Relaxed structures from a DFT study of the reaction O-H* + SiMe3(NMe2) → O-SiMe3* + HNMe2 (first ligand exchange) on hydroxylated wurtzite ZnO(0001), with 5.6 bridging OH per nm²

They can include metastable forms and reference structures, such as a clean host or a free molecule. Learned potentials proposed many of the starting structures, and made any amorphous part.

A slab (C5H27NO54SiZn48), relaxed in r2SCAN+rVV10 with the first 54 atoms held:
136
Lattice="11.174 0 0 -5.587 9.677 0 0 0 30" pbc="T T F"
H 0.863 1.576 6
H 6.45 1.576 6
H 0.863 4.802 6
H 6.45 4.801 6
H 0.863 8.027 6
H 6.45 8.027 6
O 0.86 1.577 6.964
O 6.447 1.577 6.964
O 3.672 3.197 6.997
O 9.259 3.197 6.997
O 0.86 4.803 6.964
O 6.447 4.803 6.964
O -1.915 6.423 6.997
O 3.672 6.423 6.997
O 0.86 8.028 6.964
O 6.447 8.029 6.964
O -1.915 9.648 6.997
O 3.672 9.649 6.997
Zn 4.475 1.585 7.592
Zn 10.062 1.585 7.592
Zn 1.898 3.19 7.625
Zn 7.486 3.19 7.625
Zn -1.112 4.81 7.592
Zn 4.475 4.81 7.592
Zn -3.689 6.416 7.625
Zn 1.899 6.416 7.625
Zn -1.112 8.036 7.592
Zn 4.475 8.036 7.592
Zn -3.689 9.642 7.625
Zn 1.898 9.642 7.625
O 4.606 1.587 9.586
O 10.193 1.587 9.586
O 1.751 3.179 9.559
O 7.339 3.179 9.559
O -0.981 4.812 9.586
O 4.606 4.812 9.586
O 1.752 6.405 9.559
O 7.339 6.405 9.559
O -0.981 8.038 9.586
O 4.606 8.038 9.586
O -3.836 9.63 9.559
O 1.751 9.63 9.559
Zn 3.638 3.2 10.166
Zn 9.225 3.2 10.166
Zn -1.949 6.425 10.166
Zn 3.638 6.425 10.166
Zn -1.949 9.651 10.166
Zn 3.638 9.651 10.166
Zn 0.864 1.565 10.272
Zn 6.451 1.565 10.272
Zn 0.864 4.791 10.272
Zn 6.451 4.79 10.272
Zn 0.864 8.016 10.272
Zn 6.451 8.016 10.272
O 3.579 3.195 12.127
O 9.168 3.19 12.127
O -2.006 6.418 12.131
O 3.586 6.418 12.124
O -2.007 9.646 12.127
O 3.579 9.642 12.127
O 0.886 1.578 12.231
O 6.474 1.573 12.231
O 0.884 4.801 12.229
O 6.478 4.801 12.232
O 0.884 8.027 12.229
O 6.478 8.026 12.232
Zn 4.556 1.583 12.673
Zn 10.143 1.577 12.676
Zn -1.033 4.803 12.677
Zn 4.56 4.805 12.674
Zn -1.032 8.034 12.677
Zn 4.559 8.031 12.674
Zn 1.783 6.414 12.948
Zn 1.778 3.192 12.96
Zn 7.367 3.185 12.957
Zn 7.368 6.414 12.966
Zn -3.808 9.643 12.956
Zn 1.779 9.636 12.96
O 4.531 1.588 14.599
O 10.118 1.568 14.602
O -1.06 4.792 14.604
O 4.544 4.803 14.6
O -1.061 8.04 14.604
O 4.543 8.029 14.599
O 1.81 6.415 14.945
O 1.793 3.2 14.97
O 7.382 3.181 14.967
O 7.384 6.415 14.984
O 1.794 9.631 14.969
O -3.793 9.652 14.965
Zn 3.71 3.198 15.308
Zn 9.299 3.177 15.307
Zn -1.86 6.416 15.303
Zn 3.717 6.416 15.302
Zn 3.711 9.633 15.309
Zn -1.876 9.656 15.303
Zn 0.673 1.583 15.566
Zn 6.259 1.573 15.567
Zn 0.675 4.817 15.57
Zn 6.267 4.795 15.563
Zn 0.675 8.015 15.57
Zn 6.267 8.037 15.561
O -0.316 3.174 16.702
O 5.267 3.193 16.702
O -0.273 6.416 16.67
O 5.242 6.417 16.715
O 5.269 9.634 16.704
O -0.314 9.66 16.699
H 5.14 0.012 17.65
H -2.451 4.755 17.604
H -0.435 6.418 17.63
H -2.412 8.085 17.551
H -0.446 3.144 17.653
H 5.139 3.183 17.654
H 5.044 6.419 17.655
H 5.147 9.625 17.657
H 7.055 5.002 18.138
H -4.086 7.888 18.092
C -3.05 7.976 18.435
C 8.089 4.904 18.484
H -2.977 8.899 19.015
H 8.144 3.999 19.094
Si -2.584 6.45 19.403
H 0.835 5.165 19.502
H 0.861 7.659 19.491
N -0.844 6.429 19.554
H -0.717 4.338 19.665
H -0.674 8.518 19.656
C -0.155 5.221 19.971
C -0.129 7.625 19.964
H 6.642 6.561 20.948
H -0.013 5.173 21.062
C -3.446 6.499 21.068
H 0.017 7.675 21.053
H -3.133 7.37 21.65
H -3.23 5.608 21.661

A slab (C5H27NO54SiZn48), relaxed in r2SCAN+rVV10 with the first 54 atoms held:
136
Lattice="11.174 0 0 -5.587 9.677 0 0 0 30" pbc="T T F"
H 0.863 1.576 6
H 6.45 1.576 6
H 0.863 4.802 6
H 6.45 4.801 6
H 0.863 8.027 6
H 6.45 8.027 6
O 0.86 1.577 6.964
O 6.447 1.577 6.964
O 3.672 3.197 6.997
O 9.259 3.197 6.997
O 0.86 4.803 6.964
O 6.447 4.803 6.964
O -1.915 6.423 6.997
O 3.672 6.423 6.997
O 0.86 8.028 6.964
O 6.447 8.029 6.964
O -1.915 9.648 6.997
O 3.672 9.649 6.997
Zn 4.475 1.585 7.592
Zn 10.062 1.585 7.592
Zn 1.898 3.19 7.625
Zn 7.486 3.19 7.625
Zn -1.112 4.81 7.592
Zn 4.475 4.81 7.592
Zn -3.689 6.416 7.625
Zn 1.899 6.416 7.625
Zn -1.112 8.036 7.592
Zn 4.475 8.036 7.592
Zn -3.689 9.642 7.625
Zn 1.898 9.642 7.625
O 4.606 1.587 9.586
O 10.193 1.587 9.586
O 1.751 3.179 9.559
O 7.339 3.179 9.559
O -0.981 4.812 9.586
O 4.606 4.812 9.586
O 1.752 6.405 9.559
O 7.339 6.405 9.559
O -0.981 8.038 9.586
O 4.606 8.038 9.586
O -3.836 9.63 9.559
O 1.751 9.63 9.559
Zn 3.638 3.2 10.166
Zn 9.225 3.2 10.166
Zn -1.949 6.425 10.166
Zn 3.638 6.425 10.166
Zn -1.949 9.651 10.166
Zn 3.638 9.651 10.166
Zn 0.864 1.565 10.272
Zn 6.451 1.565 10.272
Zn 0.864 4.791 10.272
Zn 6.451 4.79 10.272
Zn 0.864 8.016 10.272
Zn 6.451 8.016 10.272
O 3.578 3.195 12.129
O 9.166 3.19 12.126
O -2.003 6.419 12.123
O 3.594 6.417 12.127
O -2.007 9.647 12.126
O 3.579 9.641 12.13
O 0.885 1.576 12.232
O 6.473 1.574 12.232
O 0.886 4.798 12.229
O 6.476 4.799 12.232
O 0.887 8.028 12.229
O 6.475 8.027 12.232
Zn 4.555 1.582 12.677
Zn 10.142 1.578 12.678
Zn -1.034 4.805 12.672
Zn 4.56 4.801 12.683
Zn -1.032 8.033 12.671
Zn 4.559 8.034 12.683
Zn 1.787 6.412 12.939
Zn 1.778 3.187 12.963
Zn 7.367 3.185 12.959
Zn 7.372 6.414 12.953
Zn -3.807 9.641 12.958
Zn 1.778 9.64 12.963
O 4.525 1.582 14.601
O 10.112 1.574 14.603
O -1.063 4.8 14.596
O 4.542 4.796 14.613
O -1.062 8.032 14.595
O 4.542 8.034 14.614
O 1.822 6.414 14.937
O 1.786 3.195 14.976
O 7.379 3.186 14.97
O 7.396 6.415 14.958
O -3.794 9.644 14.968
O 1.786 9.635 14.977
Zn 3.706 3.189 15.321
Zn 9.297 3.189 15.311
Zn -1.866 6.416 15.322
Zn 3.729 6.415 15.294
Zn -1.877 9.643 15.309
Zn 3.707 9.642 15.32
Zn 0.671 4.823 15.54
Zn 0.671 8.006 15.539
Zn 0.663 1.579 15.575
Zn 6.249 1.574 15.575
Zn 6.278 4.801 15.56
Zn 6.279 8.029 15.56
O -0.338 3.183 16.708
O 5.271 3.177 16.709
O -0.276 6.416 16.659
O 5.319 6.414 16.699
O -0.338 9.65 16.707
O 5.275 9.652 16.707
H -0.222 6.42 17.63
H 10.719 0.018 17.656
H 5.126 3.131 17.658
H -0.506 3.188 17.654
H 1.775 4.574 17.742
H 5.255 6.411 17.658
H 1.792 8.272 17.73
H -0.51 9.652 17.652
H 3.475 4.995 17.941
H 3.489 7.846 17.942
C 2.531 4.863 18.479
C 2.542 7.984 18.474
H 2.656 4.017 19.161
H 2.666 8.833 19.152
Si 2.053 6.427 19.388
N 0.312 6.434 19.549
H -1.385 5.194 19.609
H -1.381 7.681 19.593
H 0.173 8.525 19.636
H 0.165 4.346 19.675
C -0.366 5.237 20.014
C -0.36 7.643 19.994
H 3.994 6.414 20.952
H -0.442 5.192 21.111
C 2.906 6.426 21.061
H -0.431 7.708 21.091
H 2.627 5.548 21.65
H 2.646 7.315 21.642

A slab (C5H27NO54SiZn48), relaxed in r2SCAN+rVV10 with the first 54 atoms held:
136
Lattice="11.174 0 0 -5.587 9.677 0 0 0 30" pbc="T T F"
H 0.863 1.576 6
H 6.45 1.576 6
H 0.863 4.802 6
H 6.45 4.801 6
H 0.863 8.027 6
H 6.45 8.027 6
O 0.86 1.577 6.964
O 6.447 1.577 6.964
O 3.672 3.197 6.997
O 9.259 3.197 6.997
O 0.86 4.803 6.964
O 6.447 4.803 6.964
O -1.915 6.423 6.997
O 3.672 6.423 6.997
O 0.86 8.028 6.964
O 6.447 8.029 6.964
O -1.915 9.648 6.997
O 3.672 9.649 6.997
Zn 4.475 1.585 7.592
Zn 10.062 1.585 7.592
Zn 1.898 3.19 7.625
Zn 7.486 3.19 7.625
Zn -1.112 4.81 7.592
Zn 4.475 4.81 7.592
Zn -3.689 6.416 7.625
Zn 1.899 6.416 7.625
Zn -1.112 8.036 7.592
Zn 4.475 8.036 7.592
Zn -3.689 9.642 7.625
Zn 1.898 9.642 7.625
O 4.606 1.587 9.586
O 10.193 1.587 9.586
O 1.751 3.179 9.559
O 7.339 3.179 9.559
O -0.981 4.812 9.586
O 4.606 4.812 9.586
O 1.752 6.405 9.559
O 7.339 6.405 9.559
O -0.981 8.038 9.586
O 4.606 8.038 9.586
O -3.836 9.63 9.559
O 1.751 9.63 9.559
Zn 3.638 3.2 10.166
Zn 9.225 3.2 10.166
Zn -1.949 6.425 10.166
Zn 3.638 6.425 10.166
Zn -1.949 9.651 10.166
Zn 3.638 9.651 10.166
Zn 0.864 1.565 10.272
Zn 6.451 1.565 10.272
Zn 0.864 4.791 10.272
Zn 6.451 4.79 10.272
Zn 0.864 8.016 10.272
Zn 6.451 8.016 10.272
O 3.58 3.197 12.127
O 9.168 3.192 12.127
O -2.007 6.418 12.127
O 3.592 6.417 12.123
O -2.01 9.646 12.127
O 3.576 9.642 12.127
O 0.885 1.575 12.231
O 6.473 1.572 12.231
O 0.881 4.798 12.229
O 6.477 4.8 12.231
O 0.882 8.027 12.23
O 6.478 8.026 12.232
Zn 4.554 1.581 12.673
Zn 10.141 1.578 12.675
Zn -1.035 4.806 12.681
Zn 4.561 4.803 12.68
Zn -1.037 8.033 12.677
Zn 4.56 8.035 12.673
Zn 1.787 6.412 12.936
Zn 1.78 3.189 12.96
Zn 7.366 3.185 12.959
Zn 7.369 6.412 12.963
Zn -3.81 9.641 12.963
Zn 1.777 9.637 12.962
O 4.522 1.59 14.596
O 10.11 1.568 14.6
O -1.069 4.809 14.61
O 4.549 4.804 14.607
O -1.07 8.04 14.603
O 4.536 8.035 14.598
O 1.824 6.408 14.93
O 1.791 3.201 14.968
O 7.382 3.179 14.967
O 7.385 6.415 14.974
O -3.801 9.649 14.976
O 1.78 9.626 14.976
Zn 3.71 3.2 15.313
Zn 9.298 3.185 15.311
Zn -1.874 6.426 15.328
Zn 3.728 6.418 15.293
Zn 3.701 9.637 15.314
Zn -1.882 9.655 15.314
Zn 0.67 4.82 15.544
Zn 0.675 8 15.533
Zn 0.662 1.582 15.569
Zn 6.247 1.575 15.572
Zn 6.275 4.798 15.57
Zn 6.259 8.031 15.57
O 5.241 -0.001 16.71
O -0.321 3.165 16.694
O 5.282 3.192 16.7
O -0.263 6.42 16.662
O 5.279 6.429 16.707
O 5.248 9.631 16.711
H -0.461 3.139 17.644
H 5.139 3.19 17.65
H 2.038 4.433 17.556
H -0.122 6.538 17.613
H 5.065 0.085 17.65
H 5.18 6.494 17.66
H 5.111 9.631 17.662
H 2.738 7.129 17.841
H 1.736 8.579 17.976
H 3.517 4.949 18.372
C 2.538 4.49 18.529
C 2.195 7.761 18.546
H 2.705 3.459 18.856
H -0.802 4.699 19.139
N 1.166 6.997 19.234
H 2.926 8.213 19.238
H -0.16 8.61 19.456
Si 1.491 5.377 19.792
C -0.156 4.514 20.002
H -0.007 3.434 20.092
C 0.334 7.846 20.068
H -0.448 7.26 20.554
H -0.692 4.838 20.897
H 0.907 8.369 20.851
C 2.392 5.378 21.438
H 3.36 5.88 21.363
H 2.576 4.359 21.788
H 1.813 5.89 22.21

A slab (C5H27NO54SiZn48), relaxed in r2SCAN+rVV10 with the first 54 atoms held:
136
Lattice="11.174 0 0 -5.587 9.677 0 0 0 30" pbc="T T F"
H 0.863 1.576 6
H 6.45 1.576 6
H 0.863 4.802 6
H 6.45 4.802 6
H 0.863 8.027 6
H 6.45 8.027 6
O 0.86 1.577 6.964
O 6.447 1.577 6.964
O 3.672 3.197 6.997
O 9.259 3.197 6.997
O 0.86 4.803 6.964
O 6.447 4.803 6.964
O -1.915 6.423 6.997
O 3.672 6.423 6.997
O 0.86 8.028 6.964
O 6.447 8.029 6.964
O -1.915 9.648 6.997
O 3.672 9.648 6.997
Zn 4.475 1.585 7.592
Zn 10.062 1.585 7.592
Zn 1.898 3.19 7.626
Zn 7.486 3.19 7.626
Zn -1.112 4.81 7.592
Zn 4.475 4.81 7.592
Zn -3.688 6.416 7.626
Zn 1.898 6.416 7.626
Zn -1.112 8.036 7.592
Zn 4.475 8.036 7.592
Zn -3.688 9.642 7.626
Zn 1.898 9.642 7.626
O 4.606 1.587 9.586
O 10.193 1.587 9.586
O 1.752 3.179 9.559
O 7.339 3.179 9.559
O -0.981 4.812 9.586
O 4.606 4.812 9.586
O 1.752 6.405 9.559
O 7.339 6.405 9.559
O -0.981 8.038 9.586
O 4.606 8.038 9.586
O -3.836 9.63 9.559
O 1.752 9.63 9.559
Zn 3.638 3.2 10.166
Zn 9.225 3.2 10.166
Zn -1.949 6.425 10.166
Zn 3.638 6.425 10.166
Zn -1.949 9.651 10.166
Zn 3.638 9.651 10.166
Zn 0.864 1.565 10.272
Zn 6.451 1.565 10.272
Zn 0.864 4.791 10.272
Zn 6.451 4.79 10.272
Zn 0.864 8.016 10.272
Zn 6.451 8.016 10.272
O 3.579 3.195 12.127
O 9.168 3.19 12.127
O -2.006 6.418 12.13
O 3.586 6.418 12.124
O -2.006 9.646 12.126
O 3.579 9.642 12.127
O 0.886 1.578 12.231
O 6.474 1.572 12.23
O 0.884 4.8 12.229
O 6.478 4.801 12.231
O 0.885 8.026 12.229
O 6.478 8.025 12.232
Zn 4.556 1.583 12.673
Zn 10.143 1.578 12.675
Zn -1.032 4.804 12.676
Zn 4.56 4.805 12.674
Zn -1.032 8.034 12.676
Zn 4.559 8.032 12.673
Zn 1.783 6.413 12.949
Zn 1.778 3.191 12.961
Zn 7.367 3.184 12.957
Zn 7.368 6.413 12.965
Zn -3.808 9.642 12.956
Zn 1.778 9.636 12.96
O 4.531 1.588 14.599
O 10.118 1.57 14.601
O -1.06 4.793 14.603
O 4.544 4.803 14.599
O -1.06 8.041 14.603
O 4.543 8.032 14.599
O 1.811 6.415 14.947
O 1.792 3.199 14.971
O 7.381 3.181 14.967
O 7.385 6.415 14.982
O -3.793 9.65 14.966
O 1.793 9.631 14.97
Zn 3.71 3.199 15.307
Zn 9.298 3.18 15.306
Zn -1.86 6.417 15.302
Zn 3.719 6.418 15.301
Zn 3.71 9.636 15.308
Zn -1.876 9.656 15.303
Zn 0.671 1.582 15.568
Zn 6.258 1.573 15.567
Zn 0.674 4.817 15.571
Zn 6.268 4.795 15.561
Zn 0.675 8.015 15.569
Zn 6.268 8.036 15.559
O -0.318 3.177 16.702
O 5.267 3.195 16.701
O -0.275 6.418 16.669
O 5.248 6.419 16.712
O 5.269 9.639 16.703
O -0.316 9.661 16.7
H -2.45 4.755 17.608
H -0.436 6.42 17.629
H -2.427 8.087 17.575
H 5.139 0.014 17.651
H -0.449 3.152 17.653
H 5.139 3.187 17.653
H 5.053 6.424 17.653
H 5.147 9.641 17.656
H -4.095 7.876 18.124
H 7.06 4.992 18.155
C 8.096 4.897 18.494
C -3.058 7.968 18.462
H -2.989 8.888 19.048
H 8.159 3.988 19.097
Si -2.575 6.439 19.418
H 0.851 5.171 19.487
H 0.864 7.667 19.486
N -0.834 6.427 19.552
H -0.696 4.336 19.656
H -0.676 8.516 19.663
C -0.136 5.221 19.961
C -0.123 7.624 19.964
H 6.672 6.508 20.996
H 0.012 5.17 21.051
C -3.414 6.471 21.095
H 0.028 7.67 21.053
H -3.167 5.583 21.683
H -3.109 7.348 21.673

A slab (C3H20O54SiZn48), relaxed in r2SCAN+rVV10 with the first 54 atoms held:
126
Lattice="11.174 0 0 -5.587 9.677 0 0 0 30" pbc="T T F"
H 0.863 1.576 6
H 6.45 1.576 6
H 0.863 4.802 6
H 6.45 4.801 6
H 0.863 8.027 6
H 6.45 8.027 6
O 0.86 1.577 6.964
O 6.447 1.577 6.964
O 3.672 3.197 6.997
O 9.259 3.197 6.997
O 0.86 4.803 6.964
O 6.447 4.803 6.964
O -1.915 6.423 6.997
O 3.672 6.423 6.997
O 0.86 8.028 6.964
O 6.447 8.029 6.964
O -1.915 9.648 6.997
O 3.672 9.649 6.997
Zn 4.475 1.585 7.592
Zn 10.062 1.585 7.592
Zn 1.898 3.19 7.625
Zn 7.486 3.19 7.625
Zn -1.112 4.81 7.592
Zn 4.475 4.81 7.592
Zn -3.689 6.416 7.625
Zn 1.899 6.416 7.625
Zn -1.112 8.036 7.592
Zn 4.475 8.036 7.592
Zn -3.689 9.642 7.625
Zn 1.898 9.642 7.625
O 4.606 1.587 9.586
O 10.193 1.587 9.586
O 1.751 3.179 9.559
O 7.339 3.179 9.559
O -0.981 4.812 9.586
O 4.606 4.812 9.586
O 1.752 6.405 9.559
O 7.339 6.405 9.559
O -0.981 8.038 9.586
O 4.606 8.038 9.586
O -3.836 9.63 9.559
O 1.751 9.63 9.559
Zn 3.638 3.2 10.166
Zn 9.225 3.2 10.166
Zn -1.949 6.425 10.166
Zn 3.638 6.425 10.166
Zn -1.949 9.651 10.166
Zn 3.638 9.651 10.166
Zn 0.864 1.565 10.272
Zn 6.451 1.565 10.272
Zn 0.864 4.791 10.272
Zn 6.451 4.79 10.272
Zn 0.864 8.016 10.272
Zn 6.451 8.016 10.272
O 3.605 3.155 12.13
O 9.184 3.234 12.149
O -2.008 6.427 12.126
O 3.58 6.424 12.148
O -1.986 9.626 12.118
O 3.634 9.657 12.125
O 0.885 1.564 12.214
O 6.463 1.59 12.228
O 6.439 4.756 12.207
O 0.909 8.028 12.24
O 6.457 8.041 12.202
O 0.868 4.804 12.269
Zn 10.155 1.612 12.692
Zn 4.538 4.791 12.69
Zn -1.022 8.031 12.693
Zn 4.572 8.032 12.736
Zn 4.557 1.538 12.752
Zn -1.052 4.847 12.765
Zn 1.799 3.158 12.9
Zn 7.315 6.399 12.857
Zn -3.787 9.627 12.944
Zn 1.823 9.674 12.882
Zn 7.373 3.189 12.971
Zn 1.786 6.414 12.969
O 10.152 1.683 14.622
O 4.441 4.761 14.613
O -0.955 7.969 14.619
O 4.523 1.441 14.683
O -1.087 4.973 14.739
O 4.571 8.032 14.665
O 7.21 6.331 14.791
O 7.503 0.049 14.864
O 1.819 3.131 14.904
O -3.77 9.637 14.896
O 7.399 3.19 14.973
O 1.755 6.414 15.077
Zn 9.4 0.015 15.303
Zn 3.73 3.095 15.305
Zn 3.74 6.421 15.348
Zn -2.108 6.553 15.279
Zn -1.864 3.27 15.361
Zn 0.743 4.703 15.406
Zn 0.823 8.173 15.365
Zn 0.733 1.531 15.519
Zn 6.208 4.773 15.539
Zn -1.886 9.477 15.507
Zn 6.293 1.569 15.578
Zn 6.384 8.01 15.664
O 10.936 0.043 16.696
O 5.282 3.151 16.694
O -0.243 3.358 16.704
O 5.263 6.364 16.728
O -0.059 9.551 16.685
O -2.739 7.811 16.804
H 10.818 0.123 17.646
H 5.172 3.151 17.648
H -0.085 9.43 17.637
H -0.325 3.435 17.659
H 5.107 6.268 17.671
H -2.151 4.943 17.81
H 7.274 5.125 17.976
Si -2.728 7.3 18.348
C -2.938 5.431 18.398
H -0.245 7.33 18.631
H 6.101 7.918 18.9
C -1.102 7.681 19.213
C -4.092 8.127 19.334
H -3.955 9.212 19.329
H -2.877 5.034 19.416
H -0.981 8.755 19.39
H -1.058 7.193 20.191
H -4.101 7.797 20.376

A slab (C3H20O54SiZn48), relaxed in r2SCAN+rVV10 with the first 54 atoms held:
126
Lattice="11.174 0 0 -5.587 9.677 0 0 0 30" pbc="T T F"
H 0.863 1.576 6
H 6.45 1.576 6
H 0.863 4.802 6
H 6.45 4.801 6
H 0.863 8.027 6
H 6.45 8.027 6
O 0.86 1.577 6.964
O 6.447 1.577 6.964
O 3.672 3.197 6.997
O 9.259 3.197 6.997
O 0.86 4.803 6.964
O 6.447 4.803 6.964
O -1.915 6.423 6.997
O 3.672 6.423 6.997
O 0.86 8.028 6.964
O 6.447 8.029 6.964
O -1.915 9.648 6.997
O 3.672 9.649 6.997
Zn 4.475 1.585 7.592
Zn 10.062 1.585 7.592
Zn 1.898 3.19 7.625
Zn 7.486 3.19 7.625
Zn -1.112 4.81 7.592
Zn 4.475 4.81 7.592
Zn -3.689 6.416 7.625
Zn 1.899 6.416 7.625
Zn -1.112 8.036 7.592
Zn 4.475 8.036 7.592
Zn -3.689 9.642 7.625
Zn 1.898 9.642 7.625
O 4.606 1.587 9.586
O 10.193 1.587 9.586
O 1.751 3.179 9.559
O 7.339 3.179 9.559
O -0.981 4.812 9.586
O 4.606 4.812 9.586
O 1.752 6.405 9.559
O 7.339 6.405 9.559
O -0.981 8.038 9.586
O 4.606 8.038 9.586
O -3.836 9.63 9.559
O 1.751 9.63 9.559
Zn 3.638 3.2 10.166
Zn 9.225 3.2 10.166
Zn -1.949 6.425 10.166
Zn 3.638 6.425 10.166
Zn -1.949 9.651 10.166
Zn 3.638 9.651 10.166
Zn 0.864 1.565 10.272
Zn 6.451 1.565 10.272
Zn 0.864 4.791 10.272
Zn 6.451 4.79 10.272
Zn 0.864 8.016 10.272
Zn 6.451 8.016 10.272
O 3.585 3.196 12.124
O 9.169 3.193 12.127
O -2.008 6.42 12.129
O 3.572 6.42 12.131
O -2.005 9.645 12.128
O 3.586 9.643 12.125
O 0.889 1.573 12.228
O 6.477 1.575 12.228
O 0.889 4.802 12.233
O 6.472 4.8 12.23
O 0.887 8.022 12.235
O 6.472 8.026 12.23
Zn 4.558 1.583 12.671
Zn 10.146 1.579 12.674
Zn -1.03 4.807 12.67
Zn 4.555 4.81 12.678
Zn -1.031 8.032 12.676
Zn 4.556 8.029 12.681
Zn 1.785 9.64 12.95
Zn 1.784 3.185 12.951
Zn 7.367 3.189 12.957
Zn 1.776 6.411 12.972
Zn 7.362 6.413 12.96
Zn -3.809 9.637 12.958
O 4.541 1.589 14.595
O 10.125 1.576 14.599
O -1.052 4.808 14.596
O 4.527 4.817 14.603
O -1.053 8.035 14.606
O 4.53 8.025 14.607
O 1.808 3.183 14.952
O 7.389 3.19 14.965
O 1.772 6.411 15.007
O 7.376 6.413 14.966
O -3.786 9.638 14.964
O 1.807 9.639 14.953
Zn 3.718 3.197 15.307
Zn 9.307 3.19 15.299
Zn -1.878 6.417 15.294
Zn 3.706 6.421 15.323
Zn 3.72 9.643 15.311
Zn -1.87 9.657 15.296
Zn 0.677 8.041 15.547
Zn 0.682 1.572 15.566
Zn 6.271 1.581 15.559
Zn 0.669 4.783 15.56
Zn 6.257 4.805 15.572
Zn 6.26 8.028 15.584
O -0.283 3.195 16.667
O 5.28 3.208 16.693
O 5.268 6.423 16.71
O 5.282 9.642 16.694
O -0.286 9.665 16.675
O -0.428 6.413 16.791
H 5.168 0.038 17.625
H -0.426 3.244 17.616
H 5.153 3.245 17.645
H 5.165 9.643 17.648
H 5.144 6.444 17.662
H -3.296 7.039 17.904
H -2.42 8.57 17.887
Si -0.888 6.628 18.338
C -2.496 7.605 18.397
H -1.985 4.41 18.675
H 0.755 8.444 18.894
C -1.245 5.005 19.218
H -0.338 4.406 19.342
H 1.365 6.852 19.321
C 0.468 7.479 19.318
H -2.822 7.795 19.424
H -1.645 5.191 20.219
H 0.178 7.641 20.359

A slab (C3H20O54SiZn48), relaxed in r2SCAN+rVV10 with the first 54 atoms held:
126
Lattice="11.174 0 0 -5.587 9.677 0 0 0 30" pbc="T T F"
H 0.863 1.576 6
H 6.45 1.576 6
H 0.863 4.802 6
H 6.45 4.801 6
H 0.863 8.027 6
H 6.45 8.027 6
O 0.86 1.577 6.964
O 6.447 1.577 6.964
O 3.672 3.197 6.997
O 9.259 3.197 6.997
O 0.86 4.803 6.964
O 6.447 4.803 6.964
O -1.915 6.423 6.997
O 3.672 6.423 6.997
O 0.86 8.028 6.964
O 6.447 8.029 6.964
O -1.915 9.648 6.997
O 3.672 9.649 6.997
Zn 4.475 1.585 7.592
Zn 10.062 1.585 7.592
Zn 1.898 3.19 7.625
Zn 7.486 3.19 7.625
Zn -1.112 4.81 7.592
Zn 4.475 4.81 7.592
Zn -3.689 6.416 7.625
Zn 1.899 6.416 7.625
Zn -1.112 8.036 7.592
Zn 4.475 8.036 7.592
Zn -3.689 9.642 7.625
Zn 1.898 9.642 7.625
O 4.606 1.587 9.586
O 10.193 1.587 9.586
O 1.751 3.179 9.559
O 7.339 3.179 9.559
O -0.981 4.812 9.586
O 4.606 4.812 9.586
O 1.752 6.405 9.559
O 7.339 6.405 9.559
O -0.981 8.038 9.586
O 4.606 8.038 9.586
O -3.836 9.63 9.559
O 1.751 9.63 9.559
Zn 3.638 3.2 10.166
Zn 9.225 3.2 10.166
Zn -1.949 6.425 10.166
Zn 3.638 6.425 10.166
Zn -1.949 9.651 10.166
Zn 3.638 9.651 10.166
Zn 0.864 1.565 10.272
Zn 6.451 1.565 10.272
Zn 0.864 4.791 10.272
Zn 6.451 4.79 10.272
Zn 0.864 8.016 10.272
Zn 6.451 8.016 10.272
O 3.594 3.149 12.147
O 9.193 3.233 12.136
O -1.985 6.435 12.118
O 3.643 6.405 12.125
O -2.008 9.634 12.123
O 0.85 1.62 12.207
O 0.87 4.784 12.232
O 6.47 4.802 12.211
O 0.912 8.025 12.242
O 6.453 8.021 12.198
O 3.586 9.638 12.151
O 6.457 1.573 12.267
Zn 10.127 1.596 12.698
Zn 4.567 4.768 12.695
Zn -1.023 8.034 12.689
Zn 4.536 1.537 12.761
Zn -1.034 4.851 12.765
Zn 4.575 8.031 12.751
Zn 7.386 3.215 12.91
Zn 1.83 6.375 12.87
Zn 7.376 6.427 12.92
Zn -3.856 9.656 12.861
Zn 1.786 3.185 12.972
Zn 1.791 9.644 12.965
O 10.032 1.625 14.625
O 4.564 4.678 14.624
O -0.955 8.087 14.616
O 4.503 1.399 14.728
O -1.072 4.958 14.707
O 4.578 8.022 14.682
O 1.634 0.059 14.791
O 7.405 3.244 14.919
O 1.931 6.324 14.851
O 7.374 6.415 14.858
O 1.811 3.193 14.975
O 1.765 9.644 15.068
Zn -1.855 3.289 15.322
Zn 3.827 6.353 15.308
Zn 0.832 7.881 15.316
Zn -2.102 9.509 15.297
Zn 6.326 1.667 15.424
Zn 3.722 3.094 15.367
Zn 3.75 9.636 15.355
Zn 0.627 1.608 15.547
Zn 6.325 4.853 15.499
Zn -1.918 6.59 15.487
Zn 0.714 4.826 15.562
Zn 6.398 8.055 15.699
O 10.875 0.019 16.734
O 5.315 2.966 16.723
O -0.296 3.248 16.7
O 5.35 6.305 16.709
O 0.011 6.544 16.738
O -2.786 8.152 16.708
H 5.195 6.152 17.645
H 10.745 0.069 17.685
H 5.225 2.83 17.67
H -0.422 3.228 17.652
H -2.653 8.235 17.656
H 1.234 9.15 17.97
H 2.789 6.583 18.118
H -0.51 9.2 18.226
Si 0.335 6.855 18.303
H 2.029 5.051 18.557
C 0.415 8.716 18.557
C 2.01 6.13 18.741
H -1.972 6.496 19.165
H -1.015 5.029 19.297
C -0.979 6.115 19.415
H 0.582 8.992 19.602
H 2.283 6.296 19.787
H -0.793 6.327 20.471
